Relaxed structures from a DFT study of these cases:
- tricarbonyl(trimethylenemethane)ruthenium adsorbed on a full inhibitor layer of butanal (bound by butanal + H* → C4H9O*; 3.0 per nm²) on hydroxylated monoclinic ZrO2(-111), with 4.5 bridging OH per nm²
- the reaction O-H* + Ru(tmm)(CO)3 → O-Ru(CO)3(tmm·H)* (Ru(tmm)(CO)3 = tricarbonyl(trimethylenemethane)ruthenium) at a full inhibitor layer of butanal (bound by butanal + H* → C4H9O*; 3.0 per nm²) on hydroxylated monoclinic ZrO2(-111), with 4.5 bridging OH per nm²
- the reaction [C4H9O]* + Ru(tmm)(CO)3 → [C4H9O]Ru(tmm)(CO)2* + CO (Ru(tmm)(CO)3 = tricarbonyl(trimethylenemethane)ruthenium) at a full inhibitor layer of butanal (bound by butanal + H* → C4H9O*; 3.0 per nm²) on hydroxylated monoclinic ZrO2(-111), with 4.5 bridging OH per nm²
- tricarbonyl(trimethylenemethane)ruthenium adsorbed on a full inhibitor layer of butanal (bound by butanal + H* → C4H9O*; 3.0 per nm²), less one molecule per cell, on hydroxylated monoclinic ZrO2(-111), with 4.5 bridging OH per nm²
- the reaction O-H* + Ru(tmm)(CO)3 → O-Ru(CO)3(tmm·H)* (Ru(tmm)(CO)3 = tricarbonyl(trimethylenemethane)ruthenium) at a full inhibitor layer of butanal (bound by butanal + H* → C4H9O*; 3.0 per nm²), less one molecule per cell, on hydroxylated monoclinic ZrO2(-111), with 4.5 bridging OH per nm²
- the reaction Ru(tmm)(CO)3 → Ru(tmm)(CO)2* + CO (Ru(tmm)(CO)3 = tricarbonyl(trimethylenemethane)ruthenium) at a full inhibitor layer of butanal (bound by butanal + H* → C4H9O*; 3.0 per nm²), less one molecule per cell, on hydroxylated monoclinic ZrO2(-111), with 4.5 bridging OH per nm²
- the reaction [C4H9O]* + Ru(tmm)(CO)3 → [C4H9O]Ru(tmm)(CO)2* + CO (Ru(tmm)(CO)3 = tricarbonyl(trimethylenemethane)ruthenium) at a full inhibitor layer of butanal (bound by butanal + H* → C4H9O*; 3.0 per nm²), less one molecule per cell, on hydroxylated monoclinic ZrO2(-111), with 4.5 bridging OH per nm²

They can include metastable forms and reference structures, such as a clean host or a free molecule. Learned potentials proposed many of the starting structures, and made any amorphous part.

A slab (C16H44O82Zr36), relaxed in r2SCAN+rVV10 with the first 45 atoms held:
178
Lattice="11.9703 0 0 -4.9808 11.1149 0 0 0 27.5" pbc="T T F"
H 0.136 2.003 6.001
H 6.455 5.707 6.001
H 0.808 9.414 6
H 7.439 2.711 6.131
H 1.79 6.416 6.131
H -3.862 10.115 6.135
O -0.314 2.757 6.399
O 6.005 6.461 6.4
O 0.357 10.167 6.4
O 7.946 3.331 6.665
O 2.297 7.037 6.664
O -3.355 10.739 6.665
O 10.665 0.424 7.316
O 5.014 4.129 7.315
O -0.636 7.834 7.316
O 4.149 0.677 7.63
O 8.146 0.699 7.563
Zr 9.684 2.355 7.648
O -1.501 4.382 7.631
O 2.496 4.404 7.561
Zr 4.033 6.059 7.648
O -3.155 8.109 7.562
O 4.819 8.087 7.63
Zr -1.617 9.764 7.647
Zr 3.741 2.632 8.046
Zr -1.91 6.337 8.046
Zr 4.411 10.042 8.046
Zr 6.226 0.108 8.101
Zr 0.575 3.813 8.1
Zr 6.894 7.518 8.101
O 1.751 2.014 8.175
O 8.07 5.719 8.178
O 2.42 9.424 8.178
Zr 0.501 0.4 8.405
Zr 6.821 4.106 8.405
Zr 1.17 7.811 8.405
O 5.89 2.14 8.743
O 0.24 5.845 8.743
O 6.559 9.55 8.743
O -0.659 2.231 9.026
O 5.661 5.936 9.027
O 0.01 9.641 9.027
O 8.57 3.07 9.241
O 2.919 6.775 9.241
O -2.731 10.48 9.241
O 3.793 3.027 9.989
O -1.845 6.731 9.978
O 4.474 10.434 9.985
O 6.674 0.185 10.307
O 1.039 3.885 10.316
O 7.345 7.602 10.304
O 0.249 0.323 10.54
O 6.559 4.022 10.538
O 0.915 7.723 10.543
Zr -0.081 5.729 10.844
Zr 5.54 2.042 10.868
Zr 6.222 9.444 10.852
O 4.239 0.461 11.03
O -1.396 4.167 11.036
O 4.913 7.876 11.033
Zr -0.261 2.332 11.157
Zr 6.048 6.033 11.153
Zr 0.402 9.744 11.151
Zr 8.62 3.546 11.252
Zr 2.97 7.249 11.265
Zr -2.682 10.962 11.269
O 9.759 1.733 11.433
O 4.102 5.439 11.444
O -1.552 9.148 11.44
Zr 8.422 0.168 11.569
Zr 2.79 3.854 11.611
Zr -2.88 7.582 11.557
O 8.13 5.576 11.845
O 1.799 1.856 11.913
O 2.475 9.276 11.869
O 7.31 1.989 12.054
O 1.659 5.693 12.091
O -4.001 9.412 12.074
O -1.125 6.604 12.417
O 4.507 2.883 12.464
O 5.212 10.327 12.453
O -0.167 2.825 13.183
O 6.148 6.561 13.158
O 0.496 10.26 13.155
O 8.982 3.656 13.44
O 3.325 7.385 13.481
O -2.342 11.073 13.504
O 8.107 0.076 13.672
O 2.463 3.764 13.739
O -3.207 7.472 13.666
O 6.549 3.908 14.025
Zr 7.857 5.468 13.977
Zr 2.201 9.203 14.014
Zr 1.537 1.772 14.073
O 0.908 7.615 14.21
O 0.247 0.181 14.296
Zr 7.705 2.089 14.32
Zr -1.078 7.009 14.344
Zr -3.568 9.462 14.349
Zr 2.086 5.793 14.364
Zr 5.23 10.751 14.393
Zr 4.575 3.322 14.464
O 5.756 1.485 14.645
Zr -1.273 3.639 14.673
O 0.117 5.208 14.696
Zr 5.065 7.321 14.705
O 6.433 8.896 14.727
Zr -0.575 11.016 14.723
O -1.479 8.992 14.794
O 9.756 1.632 14.887
O 4.148 5.338 14.86
O -2.36 5.485 15.101
O 3.97 9.226 15.147
O 3.292 1.755 15.203
O 6.722 6.184 15.729
O 1.124 10.042 15.704
O 0.389 2.551 15.753
O 7.747 2.723 16.296
H 5.911 4.68 16.335
O 2.206 6.457 16.331
H 7.209 6.667 16.406
H 0.954 9.426 16.424
O -3.405 9.804 16.401
O 5.624 3.76 16.545
H 3.903 8.233 16.802
O 4.288 7.341 16.902
H 6.538 10.92 16.925
H 3.092 0.525 17.018
C 0.006 2.805 17.048
H 9.931 2.787 17.049
O -1.321 3.442 16.96
H -1.695 8.833 16.965
O -1.389 10.809 16.955
H 10.096 0.85 17.1
C 6.773 3.115 17.181
C -2.327 9.692 17.214
H 5.926 1.161 17.313
H 3.695 5.46 17.34
C 3.178 6.426 17.277
H 0.629 3.6 17.479
H -2.832 6.984 17.518
C 10.984 0.468 17.616
H 7.182 3.891 17.851
C -0.047 1.619 17.991
C 6.239 1.954 18
H 0.968 8.018 18.017
H 0.976 1.245 18.094
H 2.455 8.952 18.11
H 4.221 2.596 18.342
H 7.405 8.602 18.347
H 7.084 1.553 18.572
C 2.655 6.859 18.64
C -3.052 7.088 18.585
C 1.874 8.168 18.614
H 4.982 9.908 18.555
C -2.712 9.625 18.679
C 5.552 10.794 18.84
C 5.105 2.346 18.939
H 8.234 6.278 18.852
C -3.654 8.446 18.932
H -0.327 2.022 18.972
H 2.004 6.06 19.009
H -3.194 10.562 18.979
H -2.115 6.914 19.121
H 3.501 6.93 19.331
H -1.801 9.517 19.278
H 4.518 0.322 19.409
H 6.403 10.46 19.437
H 9.898 0.294 19.484
H 5.373 3.265 19.474
C 4.769 1.245 19.935
H 8.019 8.451 19.985
C 1.504 8.652 20.008
H 0.931 9.579 19.971
H 0.906 7.906 20.537
H 5.618 1.036 20.591
H 3.918 1.515 20.565
H 2.399 8.839 20.606

A slab (C23H50O85RuZr36), relaxed in r2SCAN+rVV10 with the first 45 atoms held:
195
Lattice="11.9703 0 0 -4.9808 11.1149 0 0 0 30" pbc="T T F"
H 0.136 2.003 6.001
H 6.455 5.707 6.001
H 0.808 9.414 6
H 7.439 2.711 6.131
H 1.79 6.416 6.131
H -3.862 10.115 6.135
O -0.314 2.757 6.399
O 6.005 6.461 6.4
O 0.357 10.167 6.4
O 7.946 3.331 6.665
O 2.297 7.037 6.664
O -3.355 10.739 6.665
O 10.665 0.424 7.316
O 5.014 4.129 7.315
O -0.636 7.834 7.316
O 4.149 0.677 7.63
O 8.146 0.699 7.563
Zr 9.684 2.355 7.648
O -1.501 4.382 7.631
O 2.496 4.404 7.561
Zr 4.033 6.059 7.648
O -3.155 8.109 7.562
O 4.819 8.087 7.63
Zr -1.617 9.764 7.648
Zr 3.741 2.632 8.046
Zr -1.91 6.337 8.046
Zr 4.411 10.042 8.046
Zr 6.226 0.108 8.101
Zr 0.575 3.813 8.1
Zr 6.894 7.518 8.101
O 1.751 2.014 8.175
O 8.07 5.719 8.178
O 2.42 9.424 8.178
Zr 0.501 0.4 8.405
Zr 6.821 4.106 8.405
Zr 1.17 7.811 8.405
O 5.89 2.14 8.743
O 0.24 5.845 8.743
O 6.559 9.55 8.743
O -0.659 2.231 9.026
O 5.661 5.936 9.027
O 0.01 9.641 9.027
O 8.57 3.07 9.241
O 2.919 6.775 9.241
O -2.731 10.48 9.241
O 3.789 3.033 9.984
O -1.84 6.729 9.988
O 4.474 10.44 9.983
O 6.67 0.184 10.304
O 1.037 3.897 10.319
O 7.354 7.598 10.307
O 0.248 0.319 10.54
O 6.56 4.022 10.536
O 0.916 7.724 10.546
Zr 5.539 2.043 10.866
Zr -0.085 5.734 10.86
Zr 6.222 9.444 10.852
O 4.237 0.461 11.034
O -1.397 4.165 11.03
O 4.916 7.88 11.026
Zr -0.264 2.337 11.147
Zr 6.058 6.03 11.14
Zr 0.404 9.743 11.152
Zr 8.619 3.536 11.257
Zr 2.97 7.258 11.263
Zr -2.68 10.953 11.26
O 9.765 1.73 11.437
O 4.103 5.449 11.435
O -1.551 9.139 11.434
Zr 8.416 0.173 11.569
Zr 2.79 3.875 11.606
Zr -2.868 7.565 11.579
O 8.148 5.56 11.845
O 1.792 1.864 11.894
O 2.475 9.289 11.869
O 7.306 1.989 12.048
O 1.662 5.704 12.109
O -3.997 9.397 12.078
O 4.498 2.902 12.444
O -1.118 6.583 12.463
O 5.201 10.324 12.451
O 6.178 6.554 13.13
O -0.186 2.856 13.181
O 0.492 10.24 13.157
O 8.987 3.629 13.46
O 3.329 7.406 13.455
O -2.335 11.068 13.477
O 8.116 0.104 13.68
O 2.453 3.768 13.739
O -3.203 7.448 13.699
Zr 1.556 1.763 14.025
O 6.549 3.897 14.038
Zr 7.88 5.447 13.975
Zr 2.206 9.208 14.022
O 0.234 0.191 14.223
O 0.909 7.611 14.208
Zr -3.581 9.467 14.329
Zr 7.678 2.094 14.367
Zr 4.546 3.323 14.443
Zr 2.099 5.831 14.391
Zr -1.064 6.997 14.411
Zr 5.226 10.777 14.386
O 5.716 1.474 14.561
Zr 5.077 7.323 14.644
Zr -1.254 3.603 14.7
O 6.434 8.908 14.717
Zr -0.593 10.998 14.714
O 0.167 5.194 14.778
O 4.133 5.351 14.825
O -1.495 8.989 14.791
O 9.737 1.662 14.991
O -2.34 5.425 15.137
O 3.984 9.257 15.123
O 3.269 1.748 15.199
O 0.35 2.479 15.696
O 6.694 6.12 15.666
O 1.119 10.034 15.697
H 5.914 4.646 16.296
O 2.41 6.761 16.308
O -3.424 9.958 16.35
O 7.532 2.601 16.378
H 7.104 6.582 16.404
H 0.947 9.388 16.391
O 5.488 3.779 16.512
H 4.262 8.373 16.74
H 5.686 1.024 16.842
O 4.587 7.454 16.845
H -1.821 8.829 16.914
C 0.451 2.777 17.017
O -1.348 10.758 16.98
H 3.214 0.512 17.095
O -0.371 7.094 17.068
H 8.497 7.378 17.072
H 6.526 10.941 17.11
C 6.472 2.934 17.185
H 1.321 3.417 17.192
C -2.376 9.725 17.184
H 10.37 1.153 17.298
O -0.699 3.656 17.347
H 3.801 5.654 17.339
C 3.388 6.667 17.252
H 1.362 1.026 17.736
C 5.679 1.726 17.669
H 10.54 3.115 17.708
C 11.209 0.64 17.783
H 4.649 2.052 17.848
C 0.444 1.579 17.937
C -0.181 6.331 17.915
H 6.83 3.549 18.027
C 8.352 7.254 18.148
H 3.153 9.323 18.06
H 7.531 6.552 18.323
H 7.153 9.003 18.347
H 1.542 8.745 18.406
H -2.711 6.786 18.522
C 3.041 7.21 18.633
C -2.783 9.619 18.644
C 2.586 8.663 18.729
H 7.291 0.93 18.85
C 8.058 8.597 18.802
C 6.201 1.021 18.908
H 0.839 11.111 18.89
H 0.512 1.95 18.966
H 4.959 10.468 18.991
H -3.099 10.59 19.038
C 10.757 0.066 19.119
C 9.143 2.927 19.109
C 1.685 4.375 19.143
H 2.265 6.592 19.075
H 3.94 7.071 19.243
H -1.899 9.312 19.216
O 2.771 4.013 19.276
Ru -0.08 5.021 19.274
H 6.59 10.666 19.631
H 10.409 0.852 19.793
H 7.843 8.455 19.866
O 8.531 2.877 20.054
C 5.759 1.692 20.203
H 5.994 2.757 20.211
C 2.722 9.157 20.166
H 4.675 1.606 20.314
H 2.377 10.183 20.287
H 9.224 5.107 20.528
C -1.855 5.715 20.541
H -2.024 6.784 20.493
H 3.765 9.112 20.489
H 2.149 8.527 20.849
H 0.247 7.212 20.93
C 0.435 6.149 21.024
H 6.225 1.242 21.082
H -1.164 3.16 21.217
C -0.366 3.889 21.201
C -0.691 5.278 21.233
H 1.394 5.883 21.453
H 0.564 3.571 21.658

A slab (C22H50O84RuZr36), relaxed in r2SCAN+rVV10 with the first 45 atoms held:
193
Lattice="11.9703 0 0 -4.9808 11.1149 0 0 0 30" pbc="T T F"
H 0.136 2.003 6.001
H 6.455 5.707 6.001
H 0.808 9.414 6
H 7.439 2.711 6.131
H 1.79 6.416 6.131
H -3.862 10.115 6.135
O -0.314 2.757 6.399
O 6.005 6.461 6.4
O 0.357 10.167 6.4
O 7.946 3.331 6.665
O 2.297 7.037 6.664
O -3.355 10.739 6.665
O 10.665 0.424 7.316
O 5.014 4.129 7.315
O -0.636 7.834 7.316
O 4.149 0.677 7.63
O 8.146 0.699 7.563
Zr 9.684 2.355 7.648
O -1.501 4.382 7.631
O 2.496 4.404 7.561
Zr 4.033 6.059 7.648
O -3.155 8.109 7.562
O 4.819 8.087 7.63
Zr -1.617 9.764 7.648
Zr 3.741 2.632 8.046
Zr -1.91 6.337 8.046
Zr 4.411 10.042 8.046
Zr 6.226 0.108 8.101
Zr 0.575 3.813 8.1
Zr 6.894 7.518 8.101
O 1.751 2.014 8.175
O 8.07 5.719 8.178
O 2.42 9.424 8.178
Zr 0.501 0.4 8.405
Zr 6.821 4.106 8.405
Zr 1.17 7.811 8.405
O 5.89 2.14 8.743
O 0.24 5.845 8.743
O 6.559 9.55 8.743
O -0.659 2.231 9.026
O 5.661 5.936 9.027
O 0.01 9.641 9.027
O 8.57 3.07 9.241
O 2.919 6.775 9.241
O -2.731 10.48 9.241
O 3.792 3.034 9.983
O -1.844 6.731 9.988
O 4.478 10.437 9.984
O 6.673 0.183 10.303
O 1.034 3.893 10.316
O 7.354 7.601 10.31
O 0.248 0.317 10.541
O 6.561 4.024 10.537
O 0.915 7.724 10.544
Zr 5.538 2.043 10.866
Zr -0.091 5.736 10.86
Zr 6.227 9.441 10.853
O 4.239 0.462 11.03
O -1.401 4.166 11.031
O 4.915 7.878 11.024
Zr -0.263 2.334 11.147
Zr 6.055 6.035 11.148
Zr 0.405 9.742 11.147
Zr 8.617 3.54 11.254
Zr 2.971 7.254 11.263
Zr -2.679 10.954 11.262
O 9.762 1.729 11.435
O 4.105 5.447 11.441
O -1.55 9.142 11.434
Zr 8.421 0.169 11.566
Zr 2.788 3.87 11.601
Zr -2.868 7.572 11.585
O 1.796 1.862 11.893
O 8.138 5.569 11.851
O 2.479 9.283 11.864
O 7.306 1.987 12.048
O 1.66 5.7 12.094
O -3.996 9.401 12.088
O 4.499 2.897 12.446
O -1.124 6.592 12.462
O 5.207 10.311 12.455
O 6.166 6.576 13.146
O 0.499 10.244 13.149
O -0.179 2.846 13.172
O 8.982 3.634 13.444
O 3.325 7.395 13.468
O -2.334 11.073 13.476
O 8.122 0.094 13.674
O 2.456 3.768 13.732
O -3.202 7.462 13.707
Zr 1.559 1.766 14.03
O 6.547 3.909 14.022
Zr 7.868 5.458 13.978
Zr 2.204 9.2 14.011
O 0.237 0.192 14.238
O 0.903 7.611 14.208
Zr 7.686 2.091 14.339
Zr 4.558 3.332 14.444
Zr 2.083 5.809 14.375
Zr -1.076 7.003 14.418
Zr -3.569 9.481 14.351
Zr 5.232 10.759 14.388
O 5.731 1.488 14.576
Zr -1.268 3.616 14.675
O 0.133 5.19 14.737
Zr 5.07 7.323 14.681
Zr -0.58 11.008 14.704
O 4.143 5.352 14.827
O 6.448 8.91 14.77
O -1.494 9.001 14.804
O 9.746 1.653 14.961
O -2.36 5.427 15.127
O 3.981 9.234 15.127
O 3.284 1.755 15.189
O 0.371 2.525 15.687
O 6.707 6.146 15.702
O 1.148 10.066 15.673
O 7.613 2.656 16.334
H 5.914 4.683 16.312
O 2.285 6.558 16.318
H 7.166 6.614 16.407
O -3.362 10.062 16.364
O 5.542 3.791 16.521
H 1.007 9.521 16.453
H 10.578 0.761 16.763
H 4.025 8.285 16.793
H 5.397 1.338 16.919
O 4.394 7.385 16.882
C 0.264 2.703 17.025
O -0.656 6.972 17.048
H -1.826 8.871 16.973
O -1.246 10.789 16.951
H 3.361 0.556 17.108
C 6.593 3.018 17.179
O -1.068 3.378 17.24
C -2.327 9.808 17.206
H 10.212 2.693 17.312
H 3.749 5.52 17.319
C 3.263 6.502 17.262
H 7.207 8.412 17.288
H 0.965 3.469 17.375
H 6.623 10.588 17.374
H 1.284 0.974 17.53
C 11.169 0.44 17.631
C 0.348 1.438 17.841
C 5.852 1.833 17.773
H 8.473 7.298 17.835
H 7.598 0.621 17.933
C -0.728 6.144 17.858
H 6.985 3.69 17.954
H 1.272 8.31 18
C 7.647 7.938 18.166
H 5.046 2.217 18.409
H 2.796 9.107 18.376
C 6.702 0.828 18.525
C 2.787 6.946 18.634
H 6.885 7.304 18.625
H 1.165 11.004 18.57
C 2.115 8.309 18.697
C -2.637 9.849 18.701
H 4.548 10.609 18.696
C 10.238 0.315 18.829
H 0.44 1.704 18.898
H 9.651 1.223 18.981
H 2.067 6.205 18.975
H -2.774 10.884 19.025
Ru -0.929 4.773 19.126
C -3.844 9 19.154
H -1.725 9.497 19.194
H 8.265 4.176 19.318
H 3.636 6.905 19.325
H 7.282 9.656 19.371
H 8.456 5.992 19.506
C 0.844 4.313 19.561
C 8.87 5.007 19.658
H 10.795 0.132 19.752
C 7.062 1.268 19.938
H 7.591 2.224 19.942
O 1.858 3.983 20.001
H -3.593 8.523 20.106
C 1.612 8.597 20.107
H 1.088 9.552 20.172
H 7.698 0.537 20.442
H 0.922 7.811 20.427
H 6.161 1.401 20.543
H 9.756 2.644 20.568
C 9.763 4.801 20.747
H -1.619 6.897 20.767
H 2.438 8.62 20.822
C 10.345 3.507 20.853
C -1.271 5.884 20.934
H -0.866 3.334 21.606
H -0.499 5.778 21.688

A slab (C23H50O85RuZr36), relaxed in r2SCAN+rVV10 with the first 45 atoms held:
195
Lattice="11.9703 0 0 -4.9808 11.1149 0 0 0 30" pbc="T T F"
H 0.136 2.003 6.001
H 6.455 5.707 6.001
H 0.808 9.414 6
H 7.439 2.711 6.131
H 1.79 6.416 6.131
H -3.862 10.115 6.135
O -0.314 2.757 6.399
O 6.005 6.461 6.4
O 0.357 10.167 6.4
O 7.946 3.331 6.665
O 2.297 7.037 6.664
O -3.355 10.739 6.665
O 10.665 0.424 7.316
O 5.014 4.129 7.315
O -0.636 7.834 7.316
O 4.149 0.677 7.63
O 8.146 0.699 7.563
Zr 9.684 2.355 7.648
O -1.501 4.382 7.631
O 2.496 4.404 7.561
Zr 4.033 6.059 7.648
O -3.155 8.109 7.562
O 4.819 8.087 7.63
Zr -1.617 9.764 7.648
Zr 3.741 2.632 8.046
Zr -1.91 6.337 8.046
Zr 4.411 10.042 8.046
Zr 6.226 0.108 8.101
Zr 0.575 3.813 8.1
Zr 6.894 7.518 8.101
O 1.751 2.014 8.175
O 8.07 5.719 8.178
O 2.42 9.424 8.178
Zr 0.501 0.4 8.405
Zr 6.821 4.106 8.405
Zr 1.17 7.811 8.405
O 5.89 2.14 8.743
O 0.24 5.845 8.743
O 6.559 9.55 8.743
O -0.659 2.231 9.026
O 5.661 5.936 9.027
O 0.01 9.641 9.027
O 8.57 3.07 9.241
O 2.919 6.775 9.241
O -2.731 10.48 9.241
O 3.791 3.036 9.984
O -1.841 6.733 9.987
O 4.478 10.44 9.981
O 6.671 0.184 10.302
O 1.037 3.896 10.319
O 7.355 7.601 10.307
O 0.249 0.321 10.541
O 6.56 4.022 10.536
O 0.915 7.723 10.545
Zr 5.536 2.043 10.865
Zr -0.086 5.736 10.86
Zr 6.226 9.442 10.851
O 4.236 0.462 11.02
O -1.399 4.165 11.025
O 4.915 7.878 11.018
Zr 6.056 6.032 11.143
Zr 0.402 9.744 11.149
Zr -0.265 2.338 11.153
Zr 8.62 3.542 11.253
Zr 2.971 7.256 11.263
Zr -2.68 10.959 11.262
O 9.764 1.731 11.442
O 4.106 5.445 11.444
O -1.55 9.143 11.44
Zr 8.419 0.168 11.561
Zr 2.788 3.871 11.608
Zr -2.868 7.569 11.58
O 8.143 5.567 11.843
O 1.788 1.868 11.899
O 2.476 9.286 11.863
O 7.307 1.988 12.044
O 1.662 5.702 12.106
O -3.995 9.402 12.082
O 5.202 10.313 12.448
O 4.49 2.881 12.451
O -1.125 6.581 12.459
O 6.174 6.576 13.133
O 0.502 10.267 13.147
O -0.18 2.866 13.188
O 8.992 3.64 13.447
O 3.333 7.401 13.455
O -2.328 11.085 13.475
O 8.118 0.097 13.669
O 2.458 3.776 13.741
O -3.202 7.457 13.702
Zr 1.555 1.774 14.037
O 6.538 3.908 13.987
Zr 7.873 5.451 13.974
Zr 2.207 9.208 14.014
O 0.236 0.198 14.209
O 0.901 7.616 14.173
Zr 7.693 2.096 14.32
Zr -3.573 9.482 14.329
Zr 4.559 3.332 14.447
Zr 2.092 5.831 14.384
Zr -1.07 7.005 14.409
Zr 5.233 10.774 14.38
O 5.738 1.491 14.616
Zr -1.262 3.611 14.707
Zr 5.075 7.326 14.658
Zr -0.58 11.018 14.709
O 0.161 5.199 14.778
O 6.447 8.913 14.751
O -1.493 9.002 14.788
O 4.13 5.354 14.852
O 9.751 1.651 14.953
O -2.347 5.434 15.13
O 3.986 9.253 15.118
O 3.277 1.763 15.201
O 0.347 2.489 15.721
O 6.68 6.115 15.667
O 1.121 10.042 15.676
O 7.658 2.729 16.283
H 5.862 4.678 16.293
O 2.366 6.776 16.285
O -3.378 10.068 16.33
H 7.109 6.571 16.397
H 0.953 9.408 16.38
O 5.541 3.767 16.51
H 4.245 8.381 16.75
O 4.536 7.454 16.871
H -1.791 8.916 16.894
H 3.246 0.597 17.045
C 0.371 2.8 17.043
O -0.453 7.095 17.005
H 8.419 7.535 16.973
O -1.302 10.843 16.981
H 5.74 1.156 17.135
C 6.66 3.073 17.148
H 6.541 10.97 17.09
C -2.341 9.813 17.171
H 10.314 1.115 17.297
H 1.201 3.48 17.261
O -0.834 3.644 17.307
C 3.304 6.716 17.27
H 3.691 5.701 17.434
H 10.417 3.078 17.651
C 11.17 0.631 17.781
H 2.95 9.402 17.822
H 1.306 1.105 17.868
C 6.075 1.879 17.879
H 7.042 3.814 17.875
C -0.351 6.344 17.88
C 0.352 1.622 17.988
C 8.3 7.368 18.047
H 1.345 8.766 18.102
H 7.46 6.688 18.223
H 4.05 2.474 18.254
H 7.161 9.135 18.313
H 6.892 1.387 18.413
H -2.772 6.856 18.38
C 2.361 8.783 18.511
C 2.884 7.354 18.592
C -2.76 9.688 18.626
C 4.953 2.264 18.834
C 8.055 8.692 18.751
H 5.019 10.312 18.926
H 0.335 2.023 19.009
H -3.05 10.655 19.045
H 2.112 6.741 19.054
C 5.742 11.113 19.094
C 8.992 2.771 19.208
C 1.476 4.51 19.24
H -1.89 9.341 19.197
H 5.198 3.214 19.325
Ru -0.314 5.072 19.269
H 3.757 7.312 19.252
H 4.5 0.231 19.433
O 2.567 4.213 19.465
H 6.584 10.693 19.644
H 10.255 0.735 19.751
H 7.837 8.519 19.811
H 1.943 10.464 19.825
C 4.67 1.207 19.892
C 2.326 9.445 19.882
O 8.305 2.609 20.088
H 3.323 9.482 20.326
H 8.95 5.007 20.439
H -2.413 6.731 20.398
H 3.789 1.464 20.485
C -2.174 5.678 20.47
H 5.514 1.108 20.58
H 1.685 8.886 20.57
H -0.172 7.309 20.882
C 0.074 6.261 21.005
H -1.351 3.186 21.224
C -0.598 3.964 21.217
C -1.007 5.329 21.204
H 1.032 6.062 21.474
H 0.336 3.712 21.706
